Relaxed structures from a DFT study of interstitial H in amorphous In-Ga oxide (In:Ga = 1:1)

They can include metastable forms and reference structures, such as a clean host or a free molecule. Learned potentials proposed many of the starting structures, and made any amorphous part.

A periodic cell (Ga36HIn36O108, charge -1), relaxed in r2SCAN:
181
Lattice="13.1634 0 0 0 13.1634 0 0 0 13.1634" pbc="T T T"
In 8.659 6.769 0.13
O 11.747 10.638 0.314
O 11.691 3.196 0.438
In 0.682 10.048 0.482
Ga 8.579 12.164 0.472
Ga 2.067 0.308 0.63
O 7.458 5.104 0.625
O 2.61 9.164 0.701
O 6.725 12.547 0.678
O 10.243 5.533 0.924
O 10.337 8.146 0.924
O 10.167 0.076 1.075
O 6.004 2.697 1.062
O 1.399 11.903 1.144
O 0.962 1.63 1.22
H 1.507 4.229 1.162
O 3.802 0.674 1.259
Ga 4.155 2.591 1.309
O 9.248 2.798 1.394
Ga 5.565 5.527 1.45
In 4.893 12.008 1.631
O 3.977 4.5 1.66
In 2.785 7.32 1.715
Ga 5.958 8.62 1.686
O 4.848 7.204 1.943
O 7.616 7.76 1.857
O 9.103 11.088 1.88
Ga 10.727 3.823 2
Ga 11.108 6.765 2.164
In 11.238 11.536 2.234
Ga 9.68 1.095 2.545
In 9.072 9.192 2.513
O 5.676 10.227 2.534
In 7.496 3.32 2.582
O 0.241 10.1 2.622
O 7.889 1.198 2.821
O 11.809 5.111 2.845
O 1.815 5.863 2.787
O 6.587 5.227 3.035
O 12.73 12.694 3.037
In 0.118 1.581 3.111
O 11.128 2.239 3.127
Ga 2.676 4.196 3.094
O 3.188 11.544 3.061
Ga 1.192 11.76 3.078
O 3.696 2.5 3.169
O 12.582 7.447 3.323
O 9.738 7.333 3.425
Ga 8.067 6.258 3.51
Ga 0.231 5.601 3.627
O 2.47 8.424 3.596
O 0.92 3.546 3.74
O 9.177 4.697 3.74
O 5.514 12.691 3.757
Ga 0.652 8.855 3.917
O 10.665 10.07 3.855
O 10.15 12.968 3.937
In 3.723 0.577 4.104
Ga 3.226 10.044 4.115
O 7.713 9.577 4.156
Ga 6.29 10.872 4.241
O 1.709 0.287 4.25
O 6.534 2.807 4.493
In 7.133 0.712 4.663
O 3.555 4.652 4.691
O 1.551 10.51 4.897
Ga 4.863 3.404 5
In 11.019 8.256 4.986
In 10.824 1.419 5.194
O 7.538 7.05 5.165
O 4.765 9.978 5.151
In 9.56 11.386 5.201
O 12.831 1.525 5.255
O 7.53 11.878 5.281
Ga 9.961 4.916 5.459
O 0.751 5.569 5.462
O 8.893 1.799 5.676
O 12.998 8.576 5.704
O 4.284 1.809 5.751
Ga 8.028 8.744 5.752
In 0.318 3.469 5.858
O 11.028 6.392 5.945
O 11.185 3.577 6.003
Ga 1.128 0.415 6.081
O 4.777 6.916 6.196
In 2.959 5.773 6.303
O 9.658 9.412 6.321
O 5.689 4.399 6.487
O 8.416 4.939 6.499
Ga 6.701 5.998 6.457
Ga 4.97 8.677 6.479
O 13.046 12.348 6.622
In 7.434 3.137 6.722
In 0.427 10.355 6.7
O 6.921 1.014 6.787
O 10.157 12.833 6.873
O 2.787 12.867 6.933
O 1.452 2.088 6.973
O 6.734 9.085 6.989
In 12.895 6.556 7.063
Ga 8.847 0.869 7.46
In 3.401 1.705 7.637
O 1.773 6.861 7.675
O 3.189 4.241 7.82
O 13.104 4.388 7.897
O 4.15 9.286 8.002
O 5.555 11.57 8.003
In 3.359 11.262 8.119
Ga 6.246 0.066 8.189
O 9.266 2.562 8.205
In 11.205 3.43 8.167
O 12.012 10.344 8.218
O 6.566 6.334 8.284
In 11.823 12.61 8.297
O 1.542 10.217 8.436
Ga 6.673 10.19 8.504
In 5.032 4.926 8.685
O 11.88 1.574 8.834
O 6.772 3.43 8.829
O 12.213 7.507 8.785
O 5.05 1.233 8.873
In 10.17 9.752 8.913
O 7.885 0.331 9.016
O 9.402 7.809 9.011
O 8.323 10.625 9.075
In 1.405 3.59 9.201
O 10.393 4.975 9.32
Ga 2.194 6.644 9.447
O 2.586 1.949 9.608
O 4.049 6.727 9.597
Ga 10.778 6.745 9.641
Ga 4.457 8.493 9.67
O 6.286 8.886 9.838
In 0.135 9.304 9.763
O 0.244 12.848 9.803
In 8.629 3.695 9.908
In 7.632 7.172 9.871
O 10.537 11.934 9.888
O 3.335 12.132 10.031
Ga 5.769 2.425 10.108
Ga 12.696 1.283 10.493
O 4.654 3.862 10.476
O 2 5.12 10.451
In 8.53 12.276 10.525
O 1.222 7.729 10.565
O 6.364 11.578 10.797
Ga 1.642 12.145 10.755
O 7.839 5.379 10.923
O 3.634 9.487 10.886
O 11.38 9.46 10.884
O 0.349 2.808 11.021
Ga 3.194 1.702 11.3
Ga 4.732 12.236 11.262
O 10.021 3.229 11.386
O 4.982 0.967 11.5
O 7.029 2.827 11.487
O 10.704 6.842 11.533
O 0.656 10.746 11.464
In 11.699 11.575 11.622
O 8.032 8.007 11.796
In 7.056 9.818 11.772
O 2.054 0.372 11.947
O 11.744 0.513 11.867
In 3.453 4.904 12.001
O 8.545 0.51 12.209
Ga 6.729 4.56 12.17
In 11.081 4.818 12.176
Ga 0.844 6.817 12.163
O 8.783 10.962 12.193
O 13.046 5.289 12.289
Ga 11.29 8.473 12.486
Ga 3.859 9.651 12.648
O 3.166 2.894 12.718
O 5.272 5.547 12.675
In 10.283 1.708 12.795
O 4.109 11.501 12.843
In 6.685 1.254 12.926
O 2.46 6.483 12.956
In 0.614 3.36 13.107
O 13.03 8.133 13.057
O 5.611 9.142 13.107

A periodic cell (Ga36HIn36O108, charge -1), relaxed in HSE06:
181
Lattice="13.1634 0 0 0 13.1634 0 0 0 13.1634" pbc="T T T"
In 8.617 6.819 0.138
O 11.785 10.716 0.343
O 11.645 3.214 0.455
O 7.408 5.157 0.547
In 0.672 10.045 0.499
Ga 8.551 12.182 0.484
Ga 2.043 0.334 0.631
O 2.592 9.146 0.669
O 6.707 12.59 0.69
O 10.181 5.558 0.938
O 10.366 8.154 0.915
H 1.57 4.267 0.994
O 10.136 0.113 1.078
O 6.011 2.655 1.087
O 1.411 11.908 1.123
O 0.937 1.654 1.222
O 3.777 0.674 1.269
Ga 4.164 2.591 1.322
O 9.225 2.818 1.442
Ga 5.604 5.548 1.425
Ga 5.939 8.664 1.633
In 4.867 12.03 1.615
O 4.035 4.498 1.708
In 2.804 7.315 1.713
O 7.617 7.914 1.696
O 4.871 7.215 1.926
O 9.113 11.114 1.878
Ga 10.697 3.84 2.046
Ga 11.105 6.783 2.146
In 11.227 11.568 2.234
In 9.054 9.216 2.496
O 5.638 10.262 2.49
Ga 9.686 1.107 2.565
In 7.452 3.262 2.589
O 0.274 10.108 2.637
O 11.853 5.136 2.765
O 1.833 5.839 2.773
O 7.906 1.187 2.875
O 6.702 5.23 2.993
Ga 1.198 11.769 3.043
O 12.743 12.707 3.009
In 0.121 1.586 3.122
O 11.134 2.247 3.142
Ga 2.71 4.198 3.131
O 3.165 11.537 3.07
O 3.67 2.49 3.169
O 12.575 7.455 3.337
O 9.708 7.33 3.394
Ga 0.245 5.599 3.618
Ga 8.168 6.16 3.612
O 2.464 8.419 3.574
O 0.929 3.545 3.745
O 9.286 4.654 3.808
O 10.653 10.07 3.819
O 5.49 12.7 3.773
Ga 0.656 8.862 3.936
O 10.182 12.976 3.952
In 3.712 0.586 4.109
O 7.636 9.524 4.099
Ga 3.211 10.037 4.115
Ga 6.271 10.864 4.201
O 1.71 0.273 4.265
O 6.517 2.793 4.506
In 7.121 0.691 4.683
O 3.562 4.635 4.736
O 1.562 10.456 4.946
In 11.011 8.256 4.964
Ga 4.864 3.39 5.064
O 4.764 9.961 5.12
In 10.83 1.432 5.199
O 7.573 7.017 5.193
In 9.583 11.39 5.194
O 7.551 11.85 5.214
O 12.832 1.522 5.26
Ga 10.005 4.896 5.537
O 0.742 5.555 5.461
O 8.909 1.786 5.705
O 12.968 8.585 5.711
Ga 8.007 8.751 5.704
O 4.27 1.79 5.772
In 0.342 3.457 5.868
O 11.041 6.401 5.949
Ga 1.121 0.396 6.085
O 11.218 3.559 6.053
O 4.782 6.919 6.194
O 9.639 9.41 6.229
In 2.973 5.784 6.328
O 5.713 4.389 6.505
O 8.424 4.912 6.511
Ga 6.712 5.988 6.476
Ga 4.975 8.682 6.462
In 7.45 3.118 6.741
In 0.418 10.339 6.722
O 13.05 12.331 6.654
O 6.938 0.993 6.792
O 10.164 12.81 6.89
O 1.471 2.068 6.958
O 6.738 9.094 6.967
O 2.774 12.84 6.962
In 12.901 6.558 7.054
Ga 8.869 0.857 7.474
In 3.389 1.643 7.655
O 1.764 6.852 7.675
O 3.199 4.279 7.837
O 13.128 4.356 7.91
O 4.144 9.291 7.975
O 5.564 11.565 8.014
In 3.353 11.242 8.135
Ga 6.258 0.057 8.198
O 9.284 2.543 8.23
In 11.232 3.401 8.198
O 6.566 6.337 8.284
O 12.002 10.33 8.254
In 11.818 12.586 8.319
O 1.534 10.202 8.444
Ga 6.695 10.188 8.489
In 5.035 4.943 8.697
O 11.875 1.545 8.85
O 6.785 3.42 8.821
O 12.237 7.475 8.792
O 5.065 1.235 8.862
O 7.901 0.297 9.012
O 9.432 7.819 9.012
In 10.19 9.762 9.037
O 8.335 10.61 9.096
In 1.435 3.607 9.215
O 10.386 4.959 9.285
Ga 2.192 6.648 9.448
O 2.617 1.978 9.617
O 4.04 6.748 9.559
Ga 10.789 6.718 9.616
Ga 4.46 8.504 9.645
In 7.652 7.189 9.841
O 6.286 8.884 9.809
In 0.148 9.299 9.78
O 0.229 12.838 9.835
In 8.631 3.701 9.9
O 10.542 11.92 9.936
O 3.325 12.138 10.028
Ga 5.763 2.442 10.091
Ga 12.694 1.282 10.505
O 4.679 3.893 10.477
O 2.008 5.129 10.465
In 8.524 12.271 10.544
O 1.216 7.72 10.571
O 6.359 11.569 10.796
Ga 1.643 12.146 10.769
O 7.795 5.382 10.851
O 3.626 9.496 10.851
O 11.397 9.463 10.915
O 0.366 2.796 11.021
Ga 3.207 1.692 11.312
Ga 4.732 12.227 11.252
O 9.988 3.259 11.41
O 4.986 0.953 11.481
O 7.002 2.844 11.483
O 10.689 6.828 11.506
O 0.659 10.746 11.469
In 11.732 11.6 11.65
O 8.043 8.016 11.751
In 7.043 9.806 11.756
O 2.052 0.38 11.948
O 11.724 0.538 11.874
In 3.415 4.882 12.035
Ga 6.677 4.603 12.099
O 8.532 0.523 12.205
In 11.025 4.84 12.227
Ga 0.831 6.803 12.166
O 8.732 10.974 12.211
O 12.989 5.299 12.256
Ga 11.29 8.411 12.461
Ga 3.827 9.662 12.616
O 3.246 2.876 12.725
O 5.221 5.555 12.658
In 10.258 1.724 12.8
O 4.1 11.505 12.828
In 6.669 1.265 12.893
O 2.432 6.469 12.976
O 13.025 8.136 13.046
In 0.543 3.371 13.097
O 5.572 9.15 13.052

A periodic cell (Ga36HIn36O108, charge -1), relaxed in r2SCAN:
181
Lattice="13.1634 0 0 0 13.1634 0 0 0 13.1634" pbc="T T T"
In 8.656 6.813 0.104
O 11.735 10.647 0.329
O 11.69 3.271 0.483
In 0.682 10.109 0.468
Ga 8.61 12.177 0.482
O 7.405 5.181 0.613
O 2.549 9.073 0.562
Ga 2.164 0.319 0.687
O 6.776 12.575 0.722
O 10.225 5.553 0.959
O 10.361 8.18 0.995
O 10.189 0.104 1.067
O 6.061 2.68 1.13
O 1.378 11.951 1.134
O 3.888 0.667 1.283
Ga 4.214 2.622 1.345
O 1.138 1.701 1.379
O 9.245 2.79 1.445
Ga 5.603 5.564 1.466
Ga 5.966 8.659 1.644
O 4.039 4.535 1.732
In 2.801 7.24 1.675
O 7.627 7.868 1.744
In 4.937 12.017 1.66
O 4.861 7.239 1.926
O 9.143 11.11 1.895
Ga 10.694 3.837 2.091
Ga 11.099 6.778 2.191
In 11.259 11.513 2.298
In 9.05 9.206 2.53
O 5.696 10.242 2.545
Ga 9.72 1.072 2.582
In 7.479 3.288 2.644
O 1.741 5.683 2.557
O 0.242 10.115 2.609
O 11.812 5.122 2.871
O 7.965 1.204 2.979
O 3.18 11.444 2.99
O 12.764 12.692 3.041
O 3.61 2.49 3.122
O 6.664 5.261 3.055
Ga 1.23 11.752 3.083
In 0.16 1.56 3.196
O 11.151 2.231 3.181
Ga 2.739 4.187 3.166
O 12.599 7.446 3.293
O 9.714 7.314 3.445
O 2.458 8.333 3.515
Ga 0.256 5.607 3.603
Ga 8.152 6.178 3.608
O 0.937 3.532 3.796
O 9.259 4.617 3.782
O 5.489 12.693 3.798
Ga 0.653 8.835 3.877
O 10.65 10.05 3.883
Ga 3.263 9.953 4.039
O 10.192 12.952 3.967
In 3.751 0.648 4.133
O 7.706 9.562 4.178
O 1.757 0.226 4.293
Ga 6.28 10.861 4.273
O 6.473 2.795 4.465
O 3.649 4.744 4.678
In 7.133 0.695 4.768
O 1.609 10.388 4.863
In 10.997 8.249 5.014
Ga 4.904 3.465 5.131
O 4.765 9.921 5.126
In 10.831 1.407 5.233
O 7.585 7.017 5.221
In 9.546 11.374 5.249
O 12.864 1.488 5.32
O 7.5 11.85 5.339
O 0.827 5.652 5.397
Ga 10.011 4.858 5.525
O 3.983 1.991 5.741
O 12.995 8.541 5.685
Ga 8.025 8.731 5.772
In 0.316 3.482 5.851
O 8.926 1.566 6.024
O 11.042 6.372 5.951
Ga 1.176 0.407 6.131
O 11.183 3.501 6.073
O 4.789 6.909 6.247
In 2.939 5.851 6.264
O 9.653 9.37 6.352
O 8.422 4.853 6.481
Ga 6.784 5.943 6.505
Ga 4.974 8.668 6.496
O 0.004 12.227 6.545
O 5.748 4.376 6.576
O 6.429 1.205 6.653
In 0.563 10.245 6.681
In 7.506 3.028 6.907
O 10.223 12.563 6.886
In 12.911 6.607 7.042
O 6.732 9.099 6.997
O 2.828 12.873 6.981
O 1.42 2.101 7.114
O 1.784 6.986 7.643
In 3.464 1.628 7.714
O 13.121 4.531 7.711
Ga 9.454 0.922 7.806
O 3.178 4.356 7.794
O 4.168 9.314 8.014
O 5.591 11.629 8.04
Ga 6.356 0.127 8.082
O 12.046 10.195 8.182
In 3.401 11.289 8.21
In 11.913 12.34 8.183
O 9.293 2.78 8.312
In 11.316 3.526 8.337
O 6.614 6.344 8.309
Ga 6.657 10.207 8.501
O 1.563 10.27 8.476
O 11.267 1.202 8.551
In 5.034 4.966 8.679
O 8.023 0.357 8.876
O 6.764 3.465 8.909
O 12.32 7.459 8.891
In 10.151 9.771 8.925
O 5.116 1.169 8.97
In 1.431 3.559 8.955
O 9.458 7.823 9.042
O 8.293 10.615 9.133
O 10.409 5.065 9.445
Ga 2.177 6.642 9.394
O 4.027 6.736 9.639
O 0.245 13.028 9.628
O 2.609 2.007 9.679
Ga 4.443 8.505 9.686
Ga 10.836 6.811 9.759
O 6.273 8.905 9.838
In 0.149 9.326 9.779
O 12.745 3.011 9.929
In 7.659 7.239 9.878
O 10.547 11.866 9.87
In 8.618 3.827 9.979
Ga 5.76 2.447 10.145
O 3.271 12.251 10.07
Ga 12.323 1.273 10.178
O 1.891 5.08 10.35
O 4.62 3.886 10.453
In 8.512 12.31 10.501
O 1.409 7.863 10.564
Ga 1.547 12.337 10.736
O 3.73 9.65 10.842
O 6.372 11.652 10.838
O 11.396 9.445 10.908
O 7.795 5.469 10.98
H 0.382 5.054 11.127
Ga 4.707 12.263 11.264
Ga 3.231 1.747 11.362
O 0.581 10.898 11.42
O 6.989 2.881 11.538
O 9.967 3.28 11.462
O 4.981 0.979 11.56
O 12.948 5.581 11.709
O 10.609 6.887 11.661
In 11.604 11.59 11.659
O 11.694 0.596 11.763
O 8.051 8.094 11.786
In 7.056 9.873 11.762
In 3.392 4.868 11.941
O 1.984 0.496 12.002
Ga 0.904 7.034 12.133
O 8.542 0.542 12.179
Ga 6.654 4.62 12.176
In 11.061 4.839 12.234
O 8.827 11.009 12.184
Ga 11.252 8.534 12.545
Ga 3.844 9.718 12.63
O 5.181 5.573 12.673
In 10.239 1.755 12.831
O 3.324 2.913 12.8
In 6.683 1.266 12.936
In 0.578 2.944 12.913
O 4.081 11.557 12.868
O 2.336 6.339 12.976
O 13.013 8.178 13.075
O 5.587 9.21 13.086

A periodic cell (Ga36HIn36O108, charge -1), relaxed in HSE06:
181
Lattice="13.1634 0 0 0 13.1634 0 0 0 13.1634" pbc="T T T"
In 8.628 6.844 0.099
O 11.779 10.738 0.369
O 11.651 3.277 0.511
O 7.364 5.23 0.534
O 2.533 9.05 0.527
In 0.673 10.097 0.494
Ga 8.582 12.197 0.499
Ga 2.139 0.329 0.677
O 6.759 12.62 0.738
O 10.181 5.586 0.971
O 10.386 8.196 0.983
O 10.158 0.14 1.07
O 6.056 2.641 1.138
O 1.407 11.935 1.113
O 3.87 0.668 1.245
Ga 4.211 2.616 1.347
O 1.101 1.686 1.377
Ga 5.623 5.569 1.442
O 9.227 2.814 1.49
O 7.636 7.977 1.631
Ga 5.954 8.685 1.608
In 4.913 12.045 1.647
In 2.819 7.239 1.672
O 4.096 4.515 1.783
O 4.88 7.24 1.911
O 9.148 11.136 1.897
Ga 10.678 3.853 2.131
Ga 11.101 6.8 2.181
In 11.249 11.549 2.306
In 9.046 9.231 2.514
O 5.658 10.268 2.498
Ga 9.729 1.088 2.598
In 7.439 3.241 2.64
O 1.785 5.686 2.591
O 0.279 10.123 2.634
O 11.854 5.149 2.801
O 7.989 1.205 3.029
O 6.76 5.251 3.002
O 3.161 11.452 3.009
Ga 1.237 11.764 3.047
O 12.782 12.708 3.013
O 3.54 2.455 3.097
In 0.173 1.566 3.211
O 11.159 2.243 3.196
Ga 2.762 4.182 3.19
O 12.603 7.459 3.303
O 9.705 7.326 3.421
O 2.461 8.344 3.486
Ga 0.272 5.616 3.598
Ga 8.221 6.123 3.653
O 0.929 3.536 3.814
O 9.347 4.612 3.828
O 10.645 10.062 3.85
O 5.462 12.706 3.802
Ga 0.667 8.839 3.901
Ga 3.253 9.955 4.045
O 10.229 12.966 3.985
O 7.622 9.488 4.109
In 3.738 0.658 4.154
Ga 6.268 10.843 4.224
O 1.756 0.218 4.318
O 6.434 2.771 4.446
O 3.641 4.695 4.727
In 7.113 0.673 4.769
O 1.631 10.328 4.925
In 10.993 8.258 4.994
O 4.77 9.915 5.099
In 10.84 1.442 5.226
Ga 4.914 3.45 5.193
O 7.621 6.974 5.238
O 7.527 11.82 5.241
O 12.865 1.487 5.33
In 9.575 11.38 5.252
O 0.828 5.659 5.395
Ga 10.057 4.859 5.567
O 12.965 8.554 5.696
Ga 7.997 8.728 5.717
O 4.016 1.956 5.778
In 0.34 3.479 5.858
O 11.058 6.386 5.949
Ga 1.159 0.389 6.143
O 8.969 1.547 6.053
O 11.212 3.496 6.101
O 4.745 6.924 6.234
O 9.627 9.358 6.249
In 2.927 5.871 6.264
O 8.46 4.81 6.499
Ga 6.859 5.904 6.529
Ga 4.971 8.672 6.477
O 5.791 4.369 6.591
O 13.157 12.209 6.574
O 6.492 1.185 6.664
In 0.551 10.231 6.704
In 7.548 2.997 6.948
O 10.196 12.492 6.938
In 12.91 6.606 7.043
O 6.731 9.108 6.969
O 2.806 12.855 7.013
O 1.433 2.094 7.109
O 1.764 6.989 7.644
In 3.441 1.587 7.732
O 13.136 4.526 7.701
Ga 9.466 0.883 7.821
O 3.179 4.398 7.797
O 4.171 9.329 7.993
O 5.605 11.63 8.047
Ga 6.363 0.126 8.103
O 12.03 10.182 8.236
In 3.396 11.273 8.217
In 11.899 12.31 8.205
In 11.328 3.507 8.335
O 6.616 6.36 8.293
O 9.312 2.745 8.35
Ga 6.68 10.206 8.48
O 1.556 10.256 8.482
O 11.269 1.161 8.553
In 5.033 4.997 8.662
O 8.03 0.333 8.894
O 5.125 1.197 8.948
O 6.788 3.471 8.905
O 12.33 7.439 8.9
In 1.442 3.577 8.953
O 9.48 7.839 9.053
In 10.171 9.784 9.084
O 8.301 10.605 9.16
O 10.387 5.057 9.373
Ga 2.173 6.649 9.387
O 4.02 6.759 9.604
O 0.23 13.008 9.647
O 2.629 2.042 9.684
Ga 10.841 6.778 9.733
Ga 4.448 8.518 9.66
In 7.672 7.255 9.85
O 6.275 8.904 9.811
In 0.16 9.32 9.794
O 12.75 2.991 9.88
O 10.547 11.859 9.944
In 8.633 3.836 9.98
Ga 5.753 2.478 10.124
O 3.269 12.247 10.061
Ga 12.321 1.265 10.174
O 1.885 5.092 10.35
O 4.646 3.935 10.436
In 8.499 12.307 10.53
O 1.403 7.854 10.571
Ga 1.549 12.324 10.734
O 3.722 9.647 10.819
O 6.363 11.646 10.845
O 7.749 5.475 10.909
O 11.408 9.448 10.948
H 0.347 5.041 11.157
Ga 4.702 12.258 11.26
Ga 3.225 1.739 11.371
O 0.582 10.893 11.419
O 4.973 0.973 11.536
O 6.957 2.899 11.533
O 9.953 3.325 11.491
O 10.601 6.856 11.637
O 12.925 5.592 11.715
O 8.067 8.101 11.747
In 11.651 11.625 11.698
O 11.682 0.628 11.767
In 7.04 9.861 11.751
In 3.36 4.855 11.931
O 1.987 0.484 11.991
Ga 6.603 4.659 12.108
Ga 0.908 7.026 12.14
O 8.531 0.562 12.178
O 8.764 11.019 12.211
In 11.054 4.848 12.303
Ga 11.251 8.462 12.518
Ga 3.825 9.716 12.605
O 5.128 5.569 12.661
In 10.219 1.778 12.836
O 3.352 2.917 12.791
In 6.663 1.276 12.901
In 0.549 2.951 12.924
O 4.087 11.545 12.858
O 2.312 6.309 13.002
O 5.561 9.193 13.043
O 13.009 8.179 13.064

A periodic cell (Ga36HIn36O108, charge -1), relaxed in r2SCAN:
181
Lattice="13.1634 0 0 0 13.1634 0 0 0 13.1634" pbc="T T T"
In 8.606 6.793 0.116
O 11.781 10.729 0.355
O 11.654 3.183 0.512
In 0.701 10.138 0.462
Ga 8.597 12.182 0.474
O 7.398 5.145 0.646
H 0.206 5.36 0.557
Ga 2.171 0.338 0.673
O 2.6 9.156 0.65
O 6.765 12.576 0.712
O 10.172 5.55 0.922
O 10.399 8.149 0.901
O 10.154 0.118 1.043
O 6.024 2.699 1.081
O 1.395 11.977 1.137
O 3.903 0.686 1.23
O 1.133 1.732 1.333
Ga 4.175 2.641 1.31
O 9.203 2.796 1.429
Ga 5.603 5.569 1.467
Ga 5.969 8.677 1.619
O 4.038 4.552 1.724
In 2.827 7.284 1.688
O 7.633 7.901 1.694
In 4.918 12.023 1.651
O 4.887 7.249 1.941
O 9.137 11.11 1.877
Ga 10.647 3.829 2.116
Ga 11.103 6.781 2.129
In 11.258 11.541 2.283
O 1.698 5.68 2.446
In 9.065 9.208 2.496
O 5.707 10.254 2.521
Ga 9.694 1.077 2.562
In 7.438 3.28 2.604
O 0.27 10.129 2.615
O 11.862 5.128 2.73
O 7.936 1.196 2.949
O 3.187 11.439 2.991
O 12.767 12.714 3.03
O 3.564 2.492 3.084
Ga 2.718 4.2 3.134
O 6.674 5.267 3.07
Ga 1.239 11.772 3.076
In 0.15 1.582 3.154
O 11.12 2.23 3.18
O 12.593 7.452 3.273
O 9.717 7.308 3.385
O 2.463 8.314 3.548
Ga 0.255 5.622 3.574
Ga 8.178 6.157 3.613
O 9.312 4.608 3.743
O 0.922 3.555 3.772
O 10.655 10.041 3.845
O 5.479 12.7 3.788
Ga 0.657 8.842 3.874
O 10.179 12.938 3.931
Ga 3.262 9.952 4.046
In 3.756 0.671 4.141
O 7.714 9.558 4.157
O 1.764 0.23 4.272
Ga 6.285 10.857 4.252
O 6.431 2.785 4.416
O 3.635 4.764 4.646
In 7.13 0.695 4.748
O 1.625 10.384 4.882
In 10.996 8.241 4.975
Ga 4.892 3.483 5.109
O 4.779 9.911 5.115
In 10.835 1.367 5.218
O 7.612 7.014 5.215
In 9.541 11.358 5.216
O 12.867 1.491 5.281
O 7.497 11.847 5.318
O 0.85 5.666 5.355
Ga 10.015 4.839 5.512
O 3.952 2.029 5.733
O 12.988 8.545 5.663
In 0.336 3.476 5.838
Ga 8.03 8.734 5.759
O 11.052 6.354 5.89
O 8.916 1.558 5.988
O 11.184 3.481 6.047
Ga 1.173 0.408 6.109
O 4.816 6.904 6.242
In 2.953 5.851 6.26
O 9.665 9.368 6.319
O 8.402 4.83 6.419
Ga 6.774 5.945 6.488
Ga 4.989 8.668 6.494
O 0.004 12.227 6.53
O 6.409 1.211 6.626
O 5.735 4.374 6.563
In 0.552 10.241 6.678
O 10.233 12.566 6.84
In 7.497 3.02 6.904
In 12.933 6.61 6.98
O 6.747 9.092 7.002
O 2.834 12.888 6.966
O 1.394 2.091 7.103
O 1.802 6.985 7.628
In 3.424 1.664 7.711
O 13.128 4.541 7.678
Ga 9.434 0.9 7.772
O 3.155 4.364 7.811
O 4.195 9.311 8.021
O 5.588 11.619 8.024
Ga 6.326 0.127 8.052
O 12.047 10.208 8.183
In 3.399 11.288 8.181
In 11.911 12.343 8.169
O 9.258 2.745 8.292
In 11.299 3.499 8.268
O 6.627 6.325 8.305
O 11.247 1.189 8.526
Ga 6.643 10.195 8.513
O 1.571 10.255 8.462
In 5.029 4.961 8.672
O 8.004 0.319 8.831
O 12.311 7.489 8.775
O 5.1 1.185 8.943
O 6.761 3.482 8.906
In 10.159 9.77 8.948
In 1.386 3.618 9.019
O 9.464 7.823 9.025
O 10.332 5.067 9.248
O 8.28 10.575 9.169
Ga 2.156 6.622 9.387
O 4.012 6.715 9.633
Ga 10.863 6.763 9.611
O 0.246 13.051 9.606
O 2.568 2.032 9.67
Ga 4.435 8.486 9.693
In 0.15 9.339 9.779
O 12.676 3.035 9.888
In 7.677 7.221 9.867
O 6.268 8.877 9.862
O 10.537 11.864 9.857
In 8.635 3.844 9.955
Ga 5.762 2.445 10.132
O 3.276 12.225 10.053
Ga 12.301 1.281 10.154
O 4.6 3.867 10.44
O 1.824 5.131 10.434
O 1.276 7.775 10.543
In 8.498 12.314 10.482
Ga 1.545 12.341 10.708
O 6.362 11.634 10.826
O 11.388 9.447 10.903
O 3.631 9.563 10.851
O 7.835 5.476 11.018
Ga 3.215 1.784 11.346
Ga 4.705 12.277 11.254
O 10.011 3.322 11.429
O 0.571 10.911 11.392
O 4.966 1.001 11.537
O 7.003 2.873 11.519
O 10.964 6.762 11.503
O 11.666 0.603 11.74
In 7.105 9.852 11.743
In 11.576 11.585 11.667
O 8.197 8.097 11.752
In 3.42 4.914 11.914
O 2.017 0.478 11.983
O 8.514 0.554 12.144
Ga 6.682 4.589 12.191
Ga 0.963 6.966 12.16
O 8.836 11.029 12.172
In 11.138 4.808 12.304
Ga 11.325 8.424 12.46
Ga 3.857 9.702 12.622
In 0.44 2.726 12.741
O 5.223 5.565 12.661
In 10.191 1.764 12.798
O 3.239 2.961 12.781
O 0.006 5.414 12.769
O 4.104 11.543 12.848
In 6.658 1.259 12.923
O 2.541 6.514 12.911
O 13.091 8.226 13.021
O 5.614 9.18 13.039
